Relaxed structures from a DFT study of an O vacancy holding one H in amorphous In-Ga-Zn oxide (In:Ga:Zn = 2:3:1)

They can include metastable forms and reference structures, such as a clean host or a free molecule. Learned potentials proposed many of the starting structures, and made any amorphous part.

A periodic cell (Ga36HIn24O101Zn12, charge +1), relaxed in r2SCAN:
174
Lattice="13.0269 0 0 0 13.0269 0 0 0 13.0269" pbc="T T T"
O 0.731 0.534 -0.001
O 9.572 1.745 0.038
O 6.674 6.746 0.227
Ga 9.562 8.78 0.194
Ga 3.849 9.607 0.167
O 11.254 9.64 0.372
O 3.223 7.854 0.466
Ga 9.966 0.075 0.603
H 5.513 10.004 0.644
Ga 1.751 11.998 0.679
O 3.132 0.163 0.891
O 8.443 12.137 0.911
In 4.516 3.688 1.188
Zn 6.776 8.958 1.157
O 6.06 2.213 1.304
In 9.971 3.413 1.304
Ga 4.672 12.315 1.293
O 12.061 2.924 1.405
O 2.514 3.115 1.387
Ga 12.615 4.791 1.41
O 0.571 6.401 1.361
O 3.664 10.76 1.749
In 12.727 0.968 1.877
O 9.356 8.167 1.909
Ga 6.601 6.212 2.014
O 0.452 11.757 1.951
O 10.856 5.167 2.188
Zn 3.872 7.35 2.218
In 12.345 10.009 2.179
O 10.805 0.302 2.253
O 8.2 5.532 2.526
O 5.848 7.842 2.539
Ga 7.554 11.818 2.508
O 5.932 12.77 2.534
O 8.622 2.516 2.716
O 5.421 4.915 2.682
Ga 9.749 6.553 2.817
Ga 6.809 1.508 2.877
O 0.934 8.984 2.908
O 7.458 10.036 2.931
Ga 1.773 3.095 3.049
O 2.909 5.904 3.012
O 0.505 4.417 3.182
O 1.082 1.391 3.334
In 1.067 6.871 3.371
O 10.726 10.296 3.449
In 2.625 10.255 3.514
Ga 9.107 9.335 3.637
O 8.066 0.027 3.775
O 3.547 8.428 3.832
In 9.836 1.188 4.009
Ga 4.114 5.003 4.04
O 12.139 6.625 4.004
Zn 5.548 9.211 4.013
In 7.929 4.047 4.086
O 6.214 2.649 4.203
O 3.215 3.375 4.243
In 11.798 4.543 4.335
O 9.521 7.647 4.341
O 4.595 10.819 4.592
O 11.311 2.469 4.692
O 9.792 4.843 4.899
O 1.491 11.207 4.882
In 1.132 0.222 5.082
Zn 11.449 7.933 5.111
Zn 11.199 11.203 5.098
O 3.306 0.502 5.204
O 7.156 5.479 5.321
O 8.689 10.164 5.406
O 1.586 7.149 5.541
O 8.552 2.316 5.558
O 4.325 5.887 5.644
Ga 3.4 7.711 5.565
Ga 4.608 12.32 5.593
Ga 3.176 2.259 5.713
O 9.966 12.733 5.703
O 5.285 8.289 5.878
In 7.973 12.139 5.913
O 12.445 12.539 5.934
O 6.177 0.161 6.003
Zn 9 6.352 5.95
O 12 9.59 6.01
O 1.389 2.047 6.183
In 6.586 2.212 6.238
Ga 6.193 6.653 6.297
In 10.201 3.229 6.42
O 12.171 4.396 6.614
O 2.932 9.219 6.65
In 0.996 10.053 6.559
O 10.706 7.177 6.762
O 4.525 2.718 6.899
O 7.741 7.534 6.931
Ga 7.954 9.3 6.906
O 2.006 4.56 7.026
Ga 11.171 0.153 7.091
Ga 4.719 9.736 7.087
O 6.524 10.461 7.098
Ga 0.59 3.373 7.162
Ga 1.478 6.324 7.177
O 4.257 11.634 7.383
In 4.037 4.848 7.666
O 10.946 1.805 7.789
O 9.427 4.697 7.77
O 5.889 5.784 7.927
In 11.047 8.912 7.872
O 1.259 11.676 7.905
O 3.092 6.754 8.016
O 8.125 12.644 8.056
O 7.073 2.805 8.209
In 11.271 5.761 8.177
O 9.164 9.662 8.287
O 0.201 6.72 8.399
Zn 6.166 11.898 8.469
O 11.211 11.908 8.5
O 12.931 9.495 8.594
Ga 2.926 12.143 8.557
O 2.872 0.991 8.677
Ga 4.505 1.94 8.714
O 4.805 8.99 8.825
O 0.406 2.922 8.924
Ga 8.2 4.076 8.971
O 5.605 0.609 9.195
Ga 12.913 11.521 9.159
O 4.138 3.6 9.363
In 9.279 11.468 9.408
In 7.621 1.16 9.54
Zn 11.114 2.626 9.537
O 10.769 7.468 9.531
Ga 3.596 7.742 9.472
Ga 6.377 6.44 9.564
Ga 1.435 1.59 9.654
Ga 0.339 8.026 9.711
O 9.149 2.739 9.976
O 11.506 4.707 9.963
O 0.329 0.157 10.063
O 7.192 8.012 10.098
Zn 9.119 8.362 10.217
O 2.096 8.536 10.243
O 6.775 10.931 10.169
O 3.091 11.42 10.175
O 7.588 5.246 10.261
Ga 5.914 9.351 10.303
O 4.668 6.483 10.374
O 10.065 10.092 10.841
Ga 1.933 10.3 10.911
O 0.059 10.711 10.896
O 8.643 12.825 10.867
In 0.194 3.932 11.046
O 1.792 5.377 11.144
O 1.855 2.545 11.198
In 3.52 4.183 11.222
O 11.888 2.244 11.254
O 7.034 2.095 11.43
In 11.228 6.319 11.383
O 12.905 7.634 11.44
O 4.695 8.949 11.621
Ga 12.488 0.606 11.66
Ga 8.719 2.741 11.793
Ga 11.49 10.61 11.853
O 9.528 7.309 12.06
In 7.46 11.577 12.093
Zn 8.05 5.905 12.168
O 4.287 2.457 12.336
Zn 4.896 6.967 12.334
O 11.253 12.413 12.396
Ga 5.815 1.474 12.612
O 12.279 4.989 12.598
In 1.482 6.804 12.621
O 9.014 4.32 12.67
O 2.199 10.467 12.708
O 7.969 9.625 12.817
O 5.717 12.639 12.76
O 4.205 5.222 12.872
Zn 2.463 1.759 12.95

A periodic cell (Ga36HIn24O101Zn12, charge +1), relaxed in HSE06:
174
Lattice="13.0269 0 0 0 13.0269 0 0 0 13.0269" pbc="T T T"
O 0.728 0.551 0.03
O 9.528 1.722 0.051
O 6.601 6.439 0.143
Ga 9.553 8.747 0.212
Ga 3.588 9.527 0.152
O 3.105 7.774 0.424
O 11.245 9.633 0.38
Ga 9.965 0.067 0.623
Ga 1.709 12.02 0.661
O 3.212 0.007 0.819
O 8.472 12.102 0.926
H 6.053 10.82 1.01
In 4.47 3.778 1.143
O 6.072 2.399 1.225
Zn 6.763 9.222 1.206
Ga 4.829 12.191 1.157
In 9.933 3.39 1.308
O 12.008 2.915 1.379
O 2.551 3.032 1.42
Ga 12.572 4.771 1.421
O 0.53 6.372 1.382
O 3.787 10.577 1.671
In 12.704 0.994 1.898
O 9.36 8.161 1.928
Ga 6.589 6.244 1.96
O 0.457 11.75 1.96
O 10.816 5.154 2.191
Zn 3.843 7.347 2.197
In 12.358 10.004 2.167
O 10.803 0.317 2.263
O 5.825 7.923 2.349
Ga 7.509 11.843 2.503
O 5.968 12.927 2.455
O 8.153 5.558 2.565
O 8.572 2.507 2.714
O 5.341 5.009 2.65
Ga 6.739 1.631 2.784
Ga 9.718 6.547 2.828
O 0.959 8.987 2.876
O 2.863 5.931 3.031
O 7.48 10.058 3.033
Ga 1.774 3.068 3.057
O 0.472 4.35 3.161
O 1.075 1.365 3.338
In 1.043 6.889 3.364
In 2.662 10.25 3.466
O 10.773 10.254 3.474
Ga 9.129 9.346 3.677
O 3.595 8.434 3.83
O 8.108 12.951 3.833
In 9.789 1.167 4.009
Ga 4.074 5.021 4.04
O 12.162 6.59 4.042
Zn 5.552 9.241 3.995
In 7.927 4.062 4.112
O 6.207 2.692 4.195
O 3.196 3.386 4.258
In 11.79 4.526 4.336
O 9.535 7.645 4.351
O 4.595 10.885 4.475
O 11.258 2.469 4.654
O 9.788 4.843 4.892
O 1.546 11.178 4.869
In 1.162 0.191 5.074
Zn 11.449 7.913 5.127
Zn 11.216 11.179 5.124
O 3.311 0.495 5.231
O 7.157 5.484 5.356
O 8.537 2.323 5.547
O 1.603 7.173 5.54
O 8.734 10.159 5.468
O 4.318 5.897 5.64
Ga 3.414 7.727 5.56
Ga 4.609 12.296 5.596
Ga 3.168 2.254 5.714
O 10.002 12.733 5.715
O 5.288 8.302 5.896
In 8.006 12.133 5.899
O 12.489 12.515 5.937
O 6.184 0.129 6.005
Zn 8.998 6.354 5.963
O 12.038 9.566 6.034
O 1.386 2.032 6.175
In 6.578 2.171 6.213
Ga 6.197 6.666 6.316
In 10.195 3.217 6.398
O 12.171 4.376 6.605
In 1.024 10.049 6.553
O 2.957 9.205 6.689
O 10.705 7.167 6.779
O 4.524 2.713 6.89
Ga 7.972 9.301 6.948
O 1.998 4.555 7.014
O 7.741 7.539 6.953
Ga 11.208 0.154 7.071
O 6.516 10.421 7.145
Ga 0.589 3.357 7.155
Ga 1.471 6.318 7.153
Ga 4.733 9.705 7.18
O 4.252 11.606 7.387
In 4.028 4.839 7.641
O 10.993 1.813 7.74
O 9.444 4.672 7.756
O 5.831 5.838 7.949
In 11.063 8.885 7.886
O 1.271 11.638 7.928
O 3.074 6.728 8.02
O 8.124 12.623 8.052
O 7.081 2.791 8.171
In 11.271 5.745 8.174
O 9.197 9.657 8.31
O 0.194 6.716 8.373
Zn 6.192 11.874 8.502
O 11.213 11.933 8.496
O 12.93 9.474 8.611
Ga 2.937 12.122 8.576
O 2.881 0.969 8.692
Ga 4.503 1.937 8.698
O 0.424 2.894 8.915
Ga 8.201 4.058 8.941
O 4.761 9.043 8.964
Ga 12.894 11.514 9.145
O 5.612 0.616 9.168
O 4.13 3.603 9.342
Ga 3.557 7.729 9.443
In 9.292 11.479 9.403
In 7.613 1.161 9.526
Zn 11.12 2.606 9.498
O 10.77 7.448 9.537
Ga 6.372 6.466 9.579
Ga 1.437 1.561 9.656
Ga 0.338 7.992 9.711
O 9.167 2.72 9.927
O 11.502 4.696 9.955
O 0.336 0.136 10.079
O 7.185 8.026 10.127
O 7.592 5.248 10.204
Zn 9.127 8.371 10.238
O 6.75 10.923 10.219
O 3.047 11.412 10.207
O 2.094 8.545 10.252
O 4.682 6.609 10.421
Ga 5.912 9.343 10.441
O 10.051 10.113 10.843
O 8.632 12.832 10.843
Ga 1.842 10.31 10.885
O 13.024 10.713 10.877
In 0.165 3.888 11.019
O 1.733 5.337 11.032
O 11.868 2.216 11.231
O 1.831 2.498 11.214
In 3.425 4.126 11.183
O 7.064 2.195 11.37
In 11.232 6.296 11.378
O 12.914 7.585 11.431
Ga 12.496 0.6 11.669
Ga 8.783 2.725 11.749
Ga 11.455 10.616 11.871
O 4.966 9.085 12.033
Zn 8.078 5.833 12.123
O 9.544 7.281 12.069
In 7.463 11.603 12.111
O 4.276 2.499 12.303
Zn 4.865 6.914 12.383
O 11.262 12.419 12.42
Ga 5.849 1.596 12.561
O 9.13 4.299 12.614
O 12.354 5 12.584
In 1.422 6.637 12.614
O 5.783 12.792 12.645
O 2.037 10.45 12.702
O 3.932 5.241 12.841
O 7.984 9.607 12.802
Zn 2.538 1.689 12.972

A periodic cell (Ga36HIn24O101Zn12, charge +1), relaxed in r2SCAN:
174
Lattice="13.0269 0 0 0 13.0269 0 0 0 13.0269" pbc="T T T"
O 0.648 0.598 0.054
O 9.563 1.733 0.089
O 6.74 6.563 0.217
Ga 9.595 8.774 0.241
O 3.172 7.798 0.313
O 11.267 9.65 0.39
Ga 9.961 0.074 0.68
Zn 6.701 8.624 0.731
Ga 1.506 12.036 0.705
O 3.058 12.996 0.94
O 8.438 12.136 0.955
In 4.554 3.618 1.234
Ga 4.685 12.224 1.2
O 6.123 2.2 1.306
In 9.944 3.426 1.345
O 12.036 2.964 1.409
O 2.556 3.054 1.42
Ga 12.604 4.824 1.43
O 0.541 6.448 1.395
O 4.081 10.465 1.563
O 9.355 8.146 1.935
In 12.671 1.044 1.99
Ga 6.607 6.166 2.038
Zn 3.855 7.41 2.132
O 0.344 11.871 2.115
O 10.857 5.188 2.211
In 12.379 10.024 2.18
O 10.767 0.327 2.326
O 5.837 7.851 2.348
Ga 7.509 11.791 2.53
O 5.9 12.751 2.476
O 8.206 5.498 2.554
O 5.42 4.894 2.714
O 8.618 2.529 2.754
Ga 9.731 6.545 2.849
Ga 6.807 1.473 2.899
O 1.017 9.033 2.877
O 2.927 5.963 2.985
Ga 1.791 3.116 3.072
O 7.418 10.045 3.053
O 0.518 4.431 3.18
O 1.104 1.425 3.37
In 1.086 6.912 3.382
In 2.736 10.282 3.412
O 10.717 10.258 3.433
Ga 9.081 9.326 3.645
O 8.014 0.038 3.781
O 3.652 8.46 3.803
Zn 5.626 9.295 3.884
Ga 4.101 5.057 4.047
O 12.181 6.639 4.049
In 9.798 1.2 4.056
In 7.919 4.039 4.133
O 6.207 2.621 4.221
O 3.216 3.423 4.274
In 11.811 4.562 4.349
O 9.509 7.646 4.366
O 4.603 10.901 4.466
O 11.3 2.494 4.68
O 9.799 4.862 4.916
O 1.616 11.197 4.852
Zn 11.183 11.216 5.044
In 1.176 0.203 5.085
Zn 11.433 7.962 5.101
O 3.32 0.529 5.255
O 7.152 5.525 5.309
O 1.64 7.228 5.54
Ga 3.465 7.782 5.547
O 8.711 10.156 5.464
O 8.546 2.341 5.595
Ga 4.587 12.298 5.61
Ga 3.167 2.292 5.738
O 4.329 5.934 5.653
O 9.936 12.739 5.706
O 12.412 12.583 5.791
O 5.317 8.338 5.923
In 7.958 12.114 5.939
O 6.162 0.13 6.027
Zn 9.006 6.364 5.977
O 12.029 9.62 5.968
O 1.382 2.066 6.192
In 6.571 2.179 6.254
Ga 6.195 6.677 6.314
In 10.222 3.248 6.43
In 1.039 10.051 6.513
O 12.183 4.411 6.631
O 2.986 9.225 6.723
O 10.715 7.218 6.769
O 4.525 2.743 6.922
Ga 11.205 0.151 7.042
O 2.015 4.595 7.024
O 7.75 7.525 6.986
Ga 7.971 9.291 6.957
Ga 0.606 3.393 7.186
Ga 1.511 6.372 7.164
Ga 4.753 9.713 7.232
O 6.53 10.442 7.188
O 4.247 11.622 7.428
In 4.037 4.854 7.693
O 10.991 1.799 7.764
O 9.446 4.718 7.777
In 11.093 8.974 7.84
O 1.204 11.773 7.771
O 5.874 5.809 7.949
O 3.11 6.764 8.056
O 8.105 12.643 8.074
O 7.072 2.814 8.212
In 11.299 5.803 8.174
O 9.2 9.675 8.314
O 0.236 6.75 8.394
O 11.24 11.873 8.419
O 13.006 9.519 8.532
Ga 2.857 12.172 8.512
O 2.848 1.028 8.649
Zn 6.173 11.878 8.557
Ga 4.491 1.945 8.729
O 0.43 2.937 8.954
Ga 8.216 4.077 8.963
O 4.759 9.118 9.062
Ga 12.955 11.548 9.138
O 5.594 0.616 9.218
O 4.154 3.607 9.401
In 9.334 11.511 9.385
In 7.613 1.178 9.542
Zn 11.14 2.626 9.51
O 10.834 7.528 9.524
Ga 3.551 7.773 9.49
Ga 6.4 6.463 9.573
Ga 1.415 1.551 9.678
Ga 0.344 8.078 9.701
O 0.174 0.221 10.043
O 9.171 2.733 9.952
O 11.514 4.732 9.955
O 7.27 8.011 10.072
Zn 9.182 8.409 10.205
O 6.758 10.915 10.248
O 2.601 11.708 10.211
O 7.589 5.237 10.251
O 2.092 8.593 10.304
O 4.72 6.655 10.428
Ga 6.004 9.287 10.502
O 12.987 10.693 10.839
O 8.68 12.863 10.847
O 10.005 10.154 10.888
In 0.194 3.927 11.039
O 1.82 5.33 11.146
Ga 1.849 10.35 11.096
O 1.831 2.478 11.245
O 11.825 2.299 11.282
In 3.47 4.037 11.282
O 7.075 2.114 11.448
In 11.233 6.327 11.372
O 12.895 7.643 11.416
H 3.674 10.346 11.603
Ga 12.414 0.656 11.689
Ga 8.798 2.708 11.781
Ga 11.465 10.632 11.872
Zn 8.126 5.846 12.123
O 9.548 7.327 12.065
In 7.556 11.588 12.094
O 5.387 8.886 12.245
O 4.277 2.325 12.38
Zn 4.903 6.829 12.39
O 11.235 12.428 12.453
Ga 5.872 1.446 12.62
O 9.137 4.303 12.624
O 12.372 5.056 12.597
In 1.391 6.758 12.601
O 5.757 12.608 12.722
O 4.251 5.094 12.868
O 8.022 9.66 12.886
Zn 2.472 1.66 13.018
Ga 3.653 9.576 12.985
O 1.661 10.381 12.962

A periodic cell (Ga36HIn24O101Zn12, charge +1), relaxed in HSE06:
174
Lattice="13.0269 0 0 0 13.0269 0 0 0 13.0269" pbc="T T T"
Zn 2.477 1.656 0.005
O 0.642 0.601 0.069
O 9.566 1.727 0.089
O 6.74 6.555 0.221
Ga 9.605 8.771 0.239
O 3.161 7.785 0.309
O 11.272 9.655 0.386
Ga 9.962 0.073 0.68
Zn 6.707 8.602 0.697
Ga 1.503 12.038 0.711
O 8.444 12.129 0.944
O 3.055 12.988 0.951
In 4.56 3.616 1.223
Ga 4.679 12.213 1.213
O 6.112 2.195 1.311
In 9.938 3.421 1.343
O 2.579 3.046 1.438
O 12.015 2.966 1.407
Ga 12.58 4.828 1.432
O 0.533 6.439 1.395
O 4.054 10.463 1.568
O 9.363 8.152 1.931
In 12.661 1.054 1.985
Ga 6.592 6.168 2.041
Zn 3.853 7.415 2.137
O 0.326 11.869 2.1
O 10.837 5.192 2.214
In 12.377 10.032 2.177
O 10.765 0.346 2.323
O 5.835 7.857 2.337
Ga 7.517 11.806 2.523
O 5.904 12.75 2.471
O 8.184 5.518 2.582
O 5.383 4.911 2.696
O 8.62 2.554 2.759
Ga 9.714 6.552 2.841
Ga 6.806 1.485 2.906
O 1.005 9.039 2.878
O 2.908 5.983 2.998
Ga 1.786 3.114 3.072
O 7.437 10.066 3.062
O 0.496 4.408 3.166
O 1.084 1.426 3.368
In 1.077 6.923 3.375
In 2.727 10.275 3.433
O 10.734 10.257 3.44
Ga 9.092 9.341 3.647
O 8.017 0.064 3.76
O 3.653 8.471 3.805
Zn 5.621 9.314 3.865
Ga 4.079 5.062 4.045
In 9.791 1.217 4.052
In 7.932 4.048 4.149
O 12.202 6.623 4.069
O 6.224 2.633 4.231
O 3.202 3.428 4.279
In 11.81 4.563 4.354
O 9.526 7.66 4.355
O 4.591 10.911 4.463
O 11.282 2.508 4.679
O 1.603 11.207 4.849
O 9.805 4.866 4.927
In 1.178 0.213 5.079
Zn 11.439 7.95 5.108
Zn 11.198 11.214 5.059
O 3.32 0.531 5.26
O 7.161 5.532 5.317
O 1.655 7.208 5.534
Ga 3.464 7.781 5.543
O 8.706 10.176 5.468
O 8.548 2.354 5.597
O 4.331 5.931 5.646
Ga 4.592 12.302 5.612
Ga 3.171 2.293 5.738
O 9.942 12.752 5.699
O 12.422 12.598 5.801
O 5.302 8.334 5.931
In 7.973 12.125 5.948
O 6.178 0.129 6.004
Zn 9.004 6.383 5.964
O 12.043 9.613 5.981
O 1.389 2.068 6.192
In 6.58 2.173 6.255
Ga 6.193 6.681 6.312
In 10.222 3.254 6.428
In 1.039 10.071 6.518
O 12.193 4.405 6.631
O 2.972 9.228 6.712
O 10.718 7.207 6.776
O 4.53 2.74 6.921
Ga 11.207 0.17 7.037
O 2.023 4.592 7.04
O 7.744 7.545 6.968
Ga 7.971 9.308 6.959
Ga 0.615 3.391 7.191
Ga 1.518 6.367 7.159
Ga 4.745 9.713 7.224
O 6.522 10.441 7.189
O 4.238 11.622 7.417
In 4.039 4.858 7.697
O 10.986 1.812 7.758
O 9.474 4.693 7.802
In 11.096 8.948 7.843
O 1.208 11.756 7.793
O 5.864 5.818 7.945
O 3.107 6.756 8.061
O 8.111 12.633 8.076
O 7.097 2.801 8.204
In 11.31 5.794 8.171
O 9.221 9.687 8.298
O 0.236 6.762 8.376
O 11.244 11.915 8.43
O 12.981 9.522 8.54
Ga 2.862 12.173 8.518
Zn 6.179 11.861 8.574
O 2.848 1.025 8.661
Ga 4.484 1.944 8.721
O 0.438 2.933 8.953
Ga 8.227 4.063 8.972
O 4.76 9.118 9.049
Ga 12.947 11.55 9.143
O 5.603 0.623 9.188
O 4.149 3.605 9.399
In 9.354 11.515 9.375
In 7.609 1.168 9.541
Zn 11.129 2.635 9.513
O 10.83 7.516 9.52
Ga 3.555 7.782 9.478
Ga 6.405 6.465 9.564
Ga 1.414 1.553 9.685
Ga 0.359 8.082 9.688
O 9.16 2.721 9.974
O 11.535 4.744 9.957
O 0.199 0.21 10.062
O 7.27 8.013 10.066
O 7.59 5.237 10.239
Zn 9.187 8.412 10.207
O 2.638 11.692 10.211
O 2.095 8.608 10.277
O 6.728 10.906 10.269
O 4.731 6.679 10.416
Ga 5.991 9.273 10.501
O 12.991 10.697 10.84
O 8.66 12.837 10.829
O 10.023 10.159 10.87
In 0.188 3.923 11.052
Ga 1.854 10.355 11.089
O 1.817 5.302 11.188
O 11.845 2.292 11.269
O 1.827 2.477 11.25
In 3.462 4.01 11.28
In 11.255 6.342 11.358
O 12.922 7.628 11.4
O 7.066 2.075 11.453
H 3.676 10.318 11.598
Ga 12.425 0.654 11.693
Ga 8.77 2.692 11.797
Ga 11.468 10.639 11.87
Zn 8.133 5.843 12.12
O 9.57 7.319 12.066
In 7.549 11.581 12.091
O 5.378 8.877 12.244
O 4.275 2.311 12.381
Zn 4.899 6.812 12.377
O 11.237 12.433 12.45
Ga 5.861 1.428 12.632
O 12.353 5.058 12.597
In 1.384 6.742 12.612
O 9.083 4.277 12.654
O 5.758 12.594 12.74
O 4.273 5.065 12.839
O 8.037 9.659 12.877
Ga 3.639 9.565 12.992
O 1.668 10.397 12.951

A periodic cell (Ga36HIn24O101Zn12, charge +1), relaxed in r2SCAN:
174
Lattice="13.0269 0 0 0 13.0269 0 0 0 13.0269" pbc="T T T"
O 0.776 0.562 0.039
O 9.557 1.734 0.091
Ga 9.565 8.839 0.08
O 6.705 6.64 0.208
Ga 3.662 9.542 0.153
O 3.186 7.757 0.396
O 11.279 9.628 0.368
Ga 9.981 0.062 0.644
Ga 1.73 12.017 0.676
O 8.583 11.973 0.895
O 3.262 12.956 0.885
In 4.574 3.664 1.188
O 6.191 2.26 1.307
In 9.955 3.434 1.338
Zn 7.07 8.795 1.283
O 12.048 2.945 1.388
O 2.617 2.99 1.445
Ga 12.625 4.799 1.421
O 0.582 6.406 1.398
Ga 4.929 12.199 1.455
O 3.972 10.467 1.721
O 9.212 8.171 1.782
In 12.716 1.006 1.922
Ga 6.591 6.16 1.999
O 0.462 11.756 1.968
O 10.873 5.222 2.176
Zn 3.871 7.343 2.196
In 12.39 9.989 2.163
O 10.81 0.311 2.295
Ga 7.276 11.723 2.282
O 5.842 7.827 2.45
O 8.212 5.51 2.483
O 5.426 4.893 2.692
Ga 9.706 6.595 2.698
O 8.648 2.604 2.766
O 1 8.976 2.876
O 5.013 0.438 3.014
Ga 6.671 1.562 2.982
O 2.944 5.881 3.017
O 7.462 9.968 3.05
H 4.205 0.968 3.087
Ga 1.805 3.078 3.071
O 0.519 4.373 3.167
O 1.118 1.365 3.349
In 1.123 6.861 3.392
O 10.762 10.254 3.428
O 7.791 0.065 3.536
In 2.694 10.238 3.471
Ga 9.123 9.375 3.696
O 3.608 8.407 3.843
In 9.727 1.185 3.971
Zn 5.6 9.24 3.971
In 7.953 4.096 4.122
Ga 4.143 4.985 4.067
O 12.247 6.57 4.09
O 9.601 7.654 4.25
O 6.216 2.798 4.294
O 3.224 3.362 4.291
In 11.798 4.521 4.328
O 4.602 10.845 4.546
O 11.269 2.458 4.656
O 9.805 4.843 4.943
O 1.537 11.19 4.851
In 1.125 0.2 5.108
Zn 11.499 7.923 5.085
Zn 11.213 11.193 5.052
O 7.194 5.669 5.197
O 3.264 0.515 5.309
O 8.772 10.157 5.48
Ga 4.607 12.343 5.547
O 8.546 2.275 5.584
O 1.647 7.174 5.556
Ga 3.458 7.729 5.585
O 9.907 12.73 5.606
O 4.361 5.883 5.664
Ga 3.135 2.281 5.792
Zn 9.029 6.417 5.895
O 5.317 8.321 5.92
In 7.937 12.109 5.917
O 12.404 12.527 5.896
O 6.178 0.168 5.996
O 12.045 9.588 5.978
O 1.344 2.047 6.206
In 6.589 2.211 6.28
Ga 6.225 6.685 6.32
In 10.206 3.216 6.412
In 1.04 10.046 6.54
O 12.171 4.388 6.63
O 10.713 7.205 6.739
O 2.977 9.223 6.7
O 4.523 2.727 6.939
Ga 11.112 0.137 7.036
O 2.025 4.549 7.045
O 7.782 7.539 6.986
Ga 7.988 9.302 6.965
Ga 4.753 9.756 7.147
O 6.563 10.475 7.111
Ga 0.583 3.381 7.193
Ga 1.509 6.321 7.169
O 4.288 11.647 7.386
In 4.065 4.846 7.683
O 10.964 1.781 7.766
O 9.447 4.689 7.773
In 11.09 8.939 7.833
O 5.908 5.806 7.945
O 1.265 11.714 7.865
O 3.122 6.751 8.023
O 8.148 12.653 8.049
O 7.081 2.83 8.233
In 11.276 5.775 8.154
O 9.206 9.654 8.34
O 0.223 6.723 8.378
Zn 6.185 11.909 8.498
O 11.197 11.888 8.456
Ga 2.938 12.141 8.547
O 12.981 9.504 8.563
O 2.898 0.992 8.691
Ga 4.526 1.949 8.749
O 4.798 9.092 8.942
O 0.425 2.908 8.954
Ga 8.229 4.089 8.986
Ga 12.91 11.552 9.116
O 5.635 0.623 9.211
O 4.171 3.615 9.396
Ga 3.594 7.775 9.444
In 9.275 11.473 9.43
In 7.65 1.181 9.549
Zn 11.152 2.613 9.513
O 10.828 7.498 9.504
Ga 6.402 6.481 9.579
Ga 1.464 1.572 9.677
Ga 0.343 8.027 9.693
O 11.534 4.714 9.948
O 9.2 2.744 9.959
O 0.329 0.158 10.074
O 7.219 8.051 10.094
Zn 9.152 8.359 10.166
O 6.832 10.947 10.171
O 3.032 11.444 10.192
O 7.612 5.274 10.254
O 2.112 8.555 10.261
O 4.717 6.647 10.424
Ga 5.959 9.377 10.42
O 0.012 10.713 10.849
O 10.011 10.111 10.947
Ga 1.864 10.321 10.905
O 8.687 12.865 10.864
In 0.218 3.912 11.034
O 1.822 5.342 11.101
O 1.881 2.492 11.242
O 11.89 2.252 11.263
In 3.503 4.098 11.266
O 7.09 2.177 11.421
In 11.237 6.301 11.365
O 12.911 7.628 11.417
Ga 12.524 0.632 11.689
Ga 8.811 2.733 11.786
Ga 11.492 10.648 11.874
O 9.547 7.316 12.007
O 5.003 9.131 11.994
In 7.504 11.602 12.108
Zn 8.099 5.872 12.154
O 4.334 2.405 12.362
Zn 4.927 6.943 12.389
O 11.308 12.44 12.435
Ga 5.916 1.497 12.622
O 9.163 4.336 12.614
O 12.401 5.047 12.587
In 1.419 6.718 12.603
O 2.067 10.428 12.733
O 7.884 9.595 12.798
O 5.816 12.701 12.765
O 4.225 5.175 12.866
Zn 2.598 1.622 13.007
